Relaxed structures: InAs/GaAs0.5625Sb0.4375 on InP(001)

Each layer is strained to the substrate's lattice, and an alloy is one quasirandom cell.

A superlattice of the two layers (As39Ga24In24Sb9), relaxed in r2SCAN:
96
Lattice="8.3226 0 0 0 8.3226 0 0 0 36.3822" pbc="T T T"
In 8.318 0.004 0.707
In 0.02 4.154 0.746
In 4.168 0.074 0.776
In 4.142 4.093 0.816
As 2.063 0.014 2.326
As 6.262 0.015 2.332
As 6.261 4.15 2.339
As 2.061 4.149 2.376
In 2.062 2.069 3.948
In 6.262 2.081 3.939
In 6.243 6.244 3.911
In 2.08 6.254 3.92
As 4.164 2.078 5.506
As 8.321 2.078 5.541
As 4.164 6.247 5.501
As 8.321 6.247 5.505
In 4.163 0 7.095
In 0 4.171 7.102
In 4.162 4.164 7.09
In 8.321 8.315 7.107
As 2.084 -0.001 8.682
As 6.239 -0.001 8.682
As 2.084 4.165 8.681
As 6.239 4.165 8.681
In 2.081 2.082 10.267
In 6.242 2.08 10.264
In 2.082 6.244 10.27
In 6.241 6.245 10.267
As 4.164 6.248 11.848
As 4.164 2.078 11.851
As 8.32 2.078 11.851
As 8.32 6.247 11.852
In 0.002 0.002 13.446
In 4.171 4.166 13.425
In 8.312 4.162 13.431
In 4.16 8.321 13.441
As 2.084 4.17 14.986
As 6.238 4.17 15.027
As 2.084 8.316 15.034
As 6.239 8.316 15.029
In 2.105 2.108 16.575
In 6.22 2.081 16.601
In 2.076 6.216 16.605
In 6.244 6.243 16.629
As 0.014 2.103 18.15
As 4.15 2.098 18.216
As 0.011 6.224 18.214
As 4.147 6.222 18.212
Ga 0.077 0.034 19.493
Ga 4.073 8.318 19.536
Ga 8.321 4.129 19.574
Ga 4.163 4.163 19.613
As 2.058 0.014 20.948
Sb 6.256 0.005 20.997
As 2.064 4.149 20.952
As 6.259 4.14 21.003
Ga 2.01 6.238 22.294
Ga 2.073 2.087 22.355
Ga 6.342 6.143 22.437
Ga 6.243 2.159 22.495
As 0.05 2.096 23.803
As 4.105 2.098 23.808
As 0.066 6.224 23.808
Sb 4.124 6.23 23.85
Ga 0.087 0.007 25.176
Ga 0.104 4.154 25.196
Ga 4.059 0.121 25.284
Ga 4.045 4.046 25.301
As 2.04 0.035 26.703
Sb 6.268 0.041 26.719
As 2.041 4.125 26.705
Sb 6.268 4.122 26.719
Ga 2.071 6.226 28.036
Ga 1.986 2.096 28.144
Ga 6.236 6.244 28.231
Ga 6.365 2.081 28.346
As 0.072 2.101 29.713
Sb 4.118 2.092 29.716
Sb 0.053 6.23 29.706
Sb 4.097 6.222 29.714
Ga 0.116 0.11 31.144
Ga 0.033 4.059 31.226
Ga 4.139 4.152 31.332
Ga 4.032 8.321 31.26
Sb 6.274 0.021 32.63
As 6.281 4.114 32.643
As 2.034 0.033 32.688
As 2.048 4.126 32.685
Ga 1.968 6.234 34.009
Ga 2.074 2.088 34.125
Ga 6.373 6.138 34.052
Ga 6.243 2.156 34.166
As 0.007 2.098 35.509
As 4.15 2.104 35.507
As 0.018 6.219 35.505
Sb 4.16 6.224 35.454
